Relaxed structures: P4/mmm TiAl(101) on Pnma SrTa2O6(100)

6 cells of TiAl(101) on 2 of SrTa2O6(100), with [010] along [001]; the film is strained by +2.9% and −0.1% in the plane and −0.3% along its normal. The learned potential PET-MAD placed the film on the substrate, for up to three pairs of terminations. DFT then relaxed up to 6 Å on each side of the interface, with the rest of the substrate held and the rest of the film rigid, and the same atoms of each slab alone.

The interface (30 Al, 96 O, 16 Sr, 32 Ta and 30 Ti atoms), relaxed in r2SCAN+rVV10:
204
Lattice="5.6083 0 0 0 15.2439 0 0 0 46.08" pbc="T T F"
O 3.246 0.171 6.892
O 3.256 3.652 6.895
O 3.246 7.793 6.892
O 3.256 11.274 6.895
Sr 4.843 1.908 7.285
Sr 4.843 9.53 7.285
O 1.987 5.719 8.339
O 1.987 13.341 8.339
Ta 2.438 3.85 8.485
Ta 2.435 7.589 8.483
Ta 2.438 11.472 8.485
Ta 2.435 15.211 8.483
O 2.75 1.909 8.849
O 2.75 9.531 8.849
O 0.524 0.361 8.865
O 0.526 3.454 8.864
O 0.524 7.983 8.865
O 0.526 11.076 8.864
O 3.594 4.256 9.958
O 3.592 7.184 9.957
O 3.594 11.878 9.958
O 3.592 14.806 9.957
Ta 5.375 0.01 10.621
Ta 5.375 3.795 10.622
O 0.252 5.718 10.615
Ta 5.375 7.631 10.621
Ta 5.375 11.416 10.622
O 0.252 13.34 10.615
O 4.867 1.907 10.793
O 4.867 9.529 10.793
Sr 2.585 5.718 11.822
Sr 2.585 13.34 11.822
O 1.221 0.266 11.92
O 1.223 3.549 11.92
O 1.221 7.888 11.92
O 1.223 11.17 11.92
O 4.384 4.075 12.457
O 4.384 7.357 12.457
O 4.384 11.697 12.457
O 4.384 14.98 12.457
Sr 3.018 1.905 12.627
Sr 3.018 9.527 12.627
O 0.789 5.716 13.621
O 0.789 13.338 13.621
O 5.426 1.905 13.808
Ta 0.212 3.841 13.76
Ta 0.212 7.592 13.76
O 5.426 9.527 13.808
Ta 0.212 11.463 13.76
Ta 0.212 15.214 13.76
O 2.023 0.383 14.533
O 2.023 3.428 14.533
O 2.023 8.005 14.533
O 2.023 11.05 14.533
O 4.827 4.194 15.353
O 4.827 7.239 15.353
O 4.827 11.816 15.353
O 4.827 14.861 15.353
Ta 3.016 0.03 16.126
Ta 3.016 3.781 16.126
O 2.621 5.716 16.078
Ta 3.016 7.652 16.126
Ta 3.016 11.403 16.126
O 2.621 13.338 16.078
O 3.594 1.905 16.265
O 3.594 9.527 16.265
Sr 0.214 5.716 17.259
Sr 0.214 13.338 17.259
O 1.58 0.264 17.429
O 1.58 3.547 17.429
O 1.58 7.886 17.429
O 1.58 11.169 17.429
O 4.028 4.075 17.96
O 4.028 7.357 17.96
O 4.028 11.697 17.96
O 4.028 14.98 17.96
Sr 5.394 1.905 18.129
Sr 5.394 9.527 18.129
O 2.015 5.716 19.123
O 2.015 13.338 19.123
O 2.987 1.905 19.311
Ta 2.592 3.841 19.262
Ta 2.592 7.592 19.262
O 2.987 9.527 19.311
Ta 2.592 11.463 19.262
Ta 2.592 15.214 19.262
O 0.781 0.383 20.035
O 0.781 3.428 20.035
O 0.781 8.005 20.035
O 0.781 11.05 20.035
O 3.586 4.194 20.855
O 3.586 7.239 20.855
O 3.586 11.816 20.855
O 3.586 14.861 20.855
Ta 5.396 0.03 21.628
Ta 5.396 3.781 21.628
O 0.183 5.716 21.58
Ta 5.396 7.652 21.628
Ta 5.396 11.403 21.628
O 0.183 13.338 21.58
O 4.819 1.905 21.767
O 4.819 9.527 21.767
Sr 2.59 5.716 22.761
Sr 2.59 13.338 22.761
O 1.224 0.264 22.931
O 1.224 3.547 22.931
O 1.224 7.886 22.931
O 1.224 11.169 22.931
O 4.344 4.058 23.407
O 4.359 7.373 23.439
O 4.364 11.682 23.446
O 4.339 14.984 23.399
Sr 3.061 1.91 23.62
Sr 3.051 9.523 23.667
O 5.427 1.897 24.745
Ta 0.208 3.809 24.727
O 0.708 5.72 24.656
Ta 0.217 7.623 24.742
Ta 0.226 11.431 24.723
O 0.754 13.322 24.672
Ta 0.203 15.239 24.705
O 5.465 9.527 24.755
O 1.924 11.109 25.773
O 1.71 0.214 25.914
O 1.72 3.621 25.948
O 1.844 7.815 25.903
O 4.563 14.847 26.128
O 4.569 4.179 26.159
O 4.619 7.358 26.249
O 4.686 11.703 26.262
O 3.653 1.886 27.204
Ta 3.11 0.101 27.286
Ta 3.071 11.401 27.317
Ta 3.127 3.699 27.356
Sr 0.384 5.706 27.358
Ta 3.099 7.666 27.432
Sr 0.374 13.386 27.404
O 3.598 9.54 27.543
O 2.806 13.335 27.545
O 2.792 5.688 27.639
O 1.557 10.965 28.627
O 1.508 0.289 28.681
O 1.597 8.219 28.721
O 1.531 3.492 28.772
Ti 3.125 9.667 29.694
Al 1.559 1.896 29.822
Ti 3.032 4.696 29.818
Ti 0.407 9.639 29.816
Al 4.304 2.001 29.948
Ti 2.962 14.545 29.91
Al 4.431 7.09 30.042
Ti 0.222 4.434 30.108
Al 1.587 7.015 30.142
Al 4.424 12.127 30.058
Al 1.541 12.154 30.131
Ti 0.186 14.754 30.093
Ti 2.951 1.105 32.177
Ti 0.166 1.199 32.173
Al 1.617 8.723 32.226
Al 4.406 8.721 32.182
Al 1.605 3.639 32.28
Al 4.355 3.624 32.261
Ti 3.004 6.142 32.272
Ti 0.186 6.193 32.303
Ti 0.171 11.208 32.287
Ti 2.975 11.231 32.265
Al 1.576 13.796 32.295
Al 4.375 13.778 32.276
Al 1.581 0.147 34.555
Al 4.385 0.147 34.555
Ti 0.179 2.688 34.555
Ti 2.983 2.688 34.555
Al 1.581 5.228 34.555
Al 4.385 5.228 34.555
Ti 0.179 7.769 34.555
Ti 2.983 7.769 34.555
Al 1.581 10.31 34.555
Al 4.385 10.31 34.555
Ti 0.179 12.85 34.555
Ti 2.983 12.85 34.555
Ti 0.178 4.308 36.834
Ti 2.982 4.308 36.834
Ti 0.178 9.389 36.834
Ti 2.982 9.389 36.834
Ti 0.178 14.471 36.834
Ti 2.982 14.471 36.834
Al 1.582 1.765 36.859
Al 4.386 1.765 36.859
Al 1.582 6.846 36.859
Al 4.386 6.846 36.859
Al 1.582 11.927 36.859
Al 4.386 11.927 36.859
Ti 0.176 0.839 39.096
Ti 2.98 0.839 39.096
Ti 0.176 5.921 39.096
Ti 2.98 5.921 39.096
Ti 0.176 11.002 39.096
Ti 2.98 11.002 39.096
Al 1.579 3.359 39.211
Al 4.383 3.359 39.211
Al 1.579 8.441 39.211
Al 4.383 8.441 39.211
Al 1.579 13.522 39.211
Al 4.383 13.522 39.211

The strained slab of P4/mmm TiAl(101) alone (30 Al and 30 Ti atoms), relaxed in r2SCAN+rVV10:
60
Lattice="5.6083 0 0 0 15.2439 0 0 0 22.4" pbc="T T F"
Al 1.557 2.016 6.562
Al 4.361 2.016 6.561
Al 1.557 7.098 6.561
Al 4.361 7.098 6.561
Al 1.557 12.179 6.562
Al 4.362 12.179 6.561
Ti 0.155 4.54 6.673
Ti 2.959 4.541 6.673
Ti 0.155 9.622 6.673
Ti 2.959 9.622 6.673
Ti 0.155 14.703 6.673
Ti 2.96 14.703 6.673
Ti 0.155 1.048 8.908
Ti 2.959 1.048 8.908
Al 1.557 3.581 8.893
Al 4.362 3.581 8.893
Ti 0.155 6.129 8.909
Ti 2.959 6.129 8.908
Al 1.558 8.662 8.893
Al 4.362 8.662 8.893
Ti 0.155 11.211 8.908
Ti 2.959 11.211 8.908
Al 1.558 13.743 8.893
Al 4.362 13.743 8.893
Al 1.557 0.094 11.196
Al 4.362 0.094 11.196
Ti 0.155 2.635 11.196
Ti 2.959 2.635 11.196
Al 1.557 5.176 11.196
Al 4.362 5.176 11.196
Ti 0.155 7.716 11.196
Ti 2.959 7.716 11.196
Al 1.557 10.257 11.196
Al 4.362 10.257 11.196
Ti 0.155 12.798 11.196
Ti 2.959 12.798 11.196
Al 1.558 1.712 13.5
Al 4.362 1.712 13.5
Ti 0.154 4.255 13.474
Ti 2.959 4.255 13.474
Al 1.558 6.793 13.5
Al 4.362 6.793 13.5
Ti 0.154 9.336 13.474
Ti 2.959 9.336 13.474
Al 1.558 11.875 13.5
Al 4.362 11.875 13.5
Ti 0.154 14.418 13.474
Ti 2.959 14.418 13.474
Ti 0.152 0.787 15.736
Ti 2.957 0.787 15.736
Ti 0.152 5.868 15.736
Ti 2.957 5.868 15.736
Ti 0.152 10.949 15.736
Ti 2.957 10.949 15.736
Al 1.555 3.307 15.851
Al 4.359 3.307 15.851
Al 1.555 8.388 15.851
Al 4.359 8.388 15.851
Al 1.555 13.469 15.851
Al 4.359 13.469 15.851
